Relaxed structures: In0.5Al0.25Ga0.25As0.6875P0.3125/In0.25Ga0.75As0.1875P0.8125 on In0.25Al0.75As(001)

Each layer is strained to the substrate's lattice, and an alloy is one quasirandom cell.

Bulk In0.5Al0.25Ga0.25As0.6875P0.3125, strained in its (001) plane (4 Al, 11 As, 4 Ga, 8 In and 5 P atoms), relaxed in r2SCAN+rVV10:
32
Lattice="8.1614 0 0 0 8.1614 0 0 0 11.6689" pbc="T T T"
In 4.162 0.033 0.844
Al 8.086 0.043 0.841
Ga 4.118 4.038 0.789
Al 8.136 4.042 0.783
As 2.039 3.962 2.113
As 1.934 0.112 2.219
As 6.135 4.078 2.227
P 6.243 0.01 2.334
Ga 6.154 2.028 3.636
In 1.967 6.085 3.632
Al 6.196 6.145 3.618
Ga 2.012 2.071 3.657
P 4.083 2.029 4.882
P 8.159 2.134 4.99
As 4.19 6.143 4.991
P 8.042 6.028 5.101
Al 8.122 4.046 6.417
In 8.158 0.037 6.474
In 4.071 0.082 6.511
In 4.122 4.008 6.463
As 1.923 4.075 7.866
P 2.025 0.003 7.985
As 6.244 3.966 7.984
As 6.125 0.106 8.103
In 1.995 2.032 9.487
Ga 6.162 2.074 9.523
In 1.999 6.128 9.483
In 6.156 6.08 9.519
As 4.177 2.127 10.939
As 8.057 2.028 11.055
As 4.071 6.027 11.058
As 0.003 6.138 11.176

Bulk In0.25Ga0.75As0.1875P0.8125, strained in its (001) plane (3 As, 12 Ga, 4 In and 13 P atoms), relaxed in r2SCAN+rVV10:
32
Lattice="8.1614 0 0 0 8.1614 0 0 0 10.8175" pbc="T T T"
Ga 8.131 4.134 0.65
In 8.107 8.119 0.618
Ga 4.11 4.089 0.693
Ga 4.147 8.156 0.656
P 2.033 4.168 1.954
P 6.128 4.185 1.985
As 2.13 8.082 2.036
P 6.034 8.061 2.068
In 6.109 2.068 3.407
Ga 2.056 6.063 3.42
Ga 6.101 6.095 3.394
In 2.048 2.102 3.451
P 4.105 6.091 4.737
P 8.134 6.106 4.709
P 4.094 2.057 4.929
P 8.145 2.05 4.899
Ga 4.103 4.125 6.117
Ga 8.133 4.119 6.103
Ga 4.14 8.11 6.09
Ga 8.101 8.12 6.068
P 2.042 4.175 7.341
P 6.113 4.089 7.421
As 2.03 8.065 7.377
P 6.131 8.153 7.452
Ga 6.153 6.092 8.714
In 2.059 2.097 8.803
Ga 6.113 2.074 8.77
Ga 2.009 6.055 8.75
P 8.15 6.014 10.015
P 8.054 2.153 10.145
As 4.095 6.107 10.086
P 4.194 2.053 10.22

A superlattice of the two layers (7 Al, 19 As, 24 Ga, 17 In and 29 P atoms), relaxed in r2SCAN:
96
Lattice="8.1614 0 0 0 8.1614 0 0 0 33.7353" pbc="T T T"
Al 8.133 4.086 0.74
Ga 4.118 4.096 0.799
In 4.137 8.121 0.827
Al 8.107 8.144 0.775
As 2.025 4.016 2.1
As 1.92 0.067 2.207
As 6.148 4.109 2.208
P 6.254 8.141 2.278
Ga 6.161 2.02 3.582
Ga 2.009 2.075 3.604
Al 6.206 6.151 3.616
In 1.962 6.085 3.673
P 4.086 2.029 4.847
P 8.16 2.131 4.961
As 4.202 6.144 4.999
P 8.032 6.032 5.121
Al 8.121 4.037 6.412
In 8.158 0.048 6.477
In 4.075 0.091 6.507
In 4.129 4 6.461
As 1.923 4.072 7.868
P 2.026 0.006 7.988
As 6.251 3.963 7.993
As 6.128 0.109 8.112
In 1.99 2.03 9.499
Ga 6.17 2.073 9.538
In 1.993 6.13 9.497
In 6.165 6.081 9.539
As 4.178 2.124 10.939
As 8.059 2.027 11.085
As 4.071 6.032 11.074
As 0.007 6.144 11.224
In 4.163 0.044 12.53
Ga 4.114 4.029 12.459
Al 8.141 4.036 12.497
Al 8.084 0.057 12.573
As 2.062 3.939 13.819
As 1.954 0.148 13.939
As 6.111 4.068 13.911
P 6.22 0.031 14.063
In 2.013 6.089 15.288
Al 6.164 6.127 15.295
Ga 2.054 2.084 15.43
Ga 6.123 2.06 15.386
P 8.156 2.164 16.701
P 8.063 6.007 16.682
As 4.183 6.128 16.733
P 4.101 2.053 16.761
Ga 4.141 0.024 18.094
Ga 4.102 4.077 18.111
Ga 8.136 4.109 18.095
In 8.109 8.15 18.05
P 6.12 4.15 19.424
P 2.037 4.171 19.402
As 2.127 8.08 19.484
P 6.033 8.093 19.51
Ga 6.097 6.094 20.819
In 2.049 2.103 20.906
In 6.102 2.068 20.892
Ga 2.056 6.063 20.879
P 4.109 6.09 22.196
P 8.126 6.105 22.165
P 4.084 2.057 22.406
P 8.149 2.053 22.371
Ga 8.098 8.119 23.542
Ga 4.102 4.127 23.595
Ga 8.13 4.121 23.58
Ga 4.139 8.107 23.567
P 2.04 4.176 24.829
P 6.111 4.089 24.913
As 2.029 8.061 24.858
P 6.128 8.152 24.938
Ga 2.007 6.057 26.242
Ga 6.149 6.095 26.213
In 2.058 2.093 26.299
Ga 6.11 2.072 26.273
P 8.15 6.02 27.515
As 4.089 6.106 27.592
P 4.191 2.049 27.736
P 8.054 2.144 27.654
Ga 4.107 4.092 29.031
Ga 8.131 4.137 28.966
Ga 4.144 8.147 28.999
In 8.11 8.111 28.966
P 2.016 4.165 30.289
P 6.142 4.194 30.315
P 6.031 8.039 30.422
As 2.134 8.073 30.4
In 6.121 2.07 31.722
In 2.03 2.11 31.806
Ga 2.043 6.043 31.784
Ga 6.112 6.076 31.777
P 4.087 6 33.098
P 8.149 6.111 33.132
P 4.111 2.14 33.235
P 8.12 2.03 33.27
